Relaxed crystal structures

KScP2S7 (C2), relaxed in HSEsol:
{"group": "C2", "cell": {"a": 8.642, "b": 9.901, "c": 6.4, "beta": 98.91}, "sites": [["K", "2a", 0, 0, 0], ["Sc", "2b", 0, 0.4061, 0.5], ["P", "4c", 0.1988, 0.7558, 0.5863], ["S", "2b", 0, 0.8821, 0.5], ["S", "4c", 0.1443, 0.591, 0.7419], ["S", "4c", 0.1667, 0.3783, 0.2093], ["S", "4c", 0.2005, 0.2317, 0.673]]}

CdSc2S4 (Fd-3m), relaxed in HSEsol:
{"group": "Fd-3m", "origin": 2, "cell": {"a": 10.673}, "sites": [["Cd", "8a", 0.125, 0.125, 0.125], ["Sc", "16d", 0.5, 0.5, 0.5], ["S", "32e", 0.2602, 0.2602, 0.2602]]}

CuScS2 (P3m1), relaxed in HSEsol:
{"group": "P3m1", "cell": {"a": 3.708, "c": 5.979}, "sites": [["Sc", "1a", 0, 0, 0], ["S", "1b", "1/3", "2/3", 0.2545], ["S", "1c", "2/3", "1/3", 0.7775], ["Cu", "1c", "2/3", "1/3", 0.4007]]}

BaCuScS3 (Cmcm), relaxed in HSEsol:
{"group": "Cmcm", "cell": {"a": 3.859, "b": 13.246, "c": 9.695}, "sites": [["Ba", "4c", 0, 0.7446, 0.25], ["Cu", "4c", 0, 0.4674, 0.25], ["Sc", "4a", 0, 0, 0], ["S", "4c", 0, 0.0638, 0.25], ["S", "8f", 0, 0.3723, 0.0526]]}

MgSc2S4 (Fd-3m), relaxed in HSEsol:
{"group": "Fd-3m", "origin": 2, "cell": {"a": 10.575}, "sites": [["Mg", "8a", 0.125, 0.125, 0.125], ["Sc", "16d", 0.5, 0.5, 0.5], ["S", "32e", 0.258, 0.258, 0.258]]}

PbSc2S4 (Pnma), relaxed in HSEsol:
{"group": "Pnma", "cell": {"a": 11.578, "b": 3.733, "c": 13.582}, "sites": [["Pb", "4c", 0.759, 0.25, 0.6705], ["Sc", "4c", 0.4174, 0.25, 0.0965], ["Sc", "4c", 0.4422, 0.25, 0.6108], ["S", "4c", 0.2033, 0.25, 0.1587], ["S", "4c", 0.1223, 0.25, 0.471], ["S", "4c", 0.5316, 0.25, 0.7842], ["S", "4c", 0.4123, 0.25, 0.4266]]}

KCuSc2S4 (Cmcm), relaxed in HSEsol:
{"group": "Cmcm", "cell": {"a": 3.748, "b": 12.796, "c": 13.111}, "sites": [["K", "4c", 0, 0.1131, 0.25], ["Cu", "4c", 0, 0.8351, 0.25], ["Sc", "8f", 0, 0.3669, 0.0645], ["S", "8f", 0, 0.2611, 0.8956], ["S", "4c", 0, 0.4336, 0.25], ["S", "4a", 0, 0, 0]]}

ZnSc2S4 (Fd-3m), relaxed in HSEsol:
{"group": "Fd-3m", "origin": 2, "cell": {"a": 10.413}, "sites": [["Zn", "8a", 0.125, 0.125, 0.125], ["Sc", "16d", 0.5, 0.5, 0.5], ["S", "32e", 0.2548, 0.2548, 0.2548]]}
